Relaxed surfaces of Mg3N7Zr4 (I4/mmm)

Miller indices refer to the conventional cell with roughly a = 3.2 Å, c = 31.1 Å. A slab's termination, or an adsorbate's site, needn't be the most stable one. Unless it was free, the lattice is the bulk crystal's, which may come from another functional.

A (001) slab (Mg3N7Zr4), relaxed in r2SCAN+rVV10:
14
Lattice="3.1942 0 0 0 3.1942 0 0 0 28.3964" pbc="T T F"
N 0 0 7.526
Zr 1.597 1.597 7.711
N 1.597 1.597 9.726
Mg 0 0 9.808
N 0 0 11.979
Zr 1.597 1.597 12.044
Mg 0 0 14.198
N 1.597 1.597 14.198
N 0 0 16.418
Zr 1.597 1.597 16.352
Mg 0 0 18.589
N 1.597 1.597 18.67
Zr 1.597 1.597 20.685
N 0 0 20.871
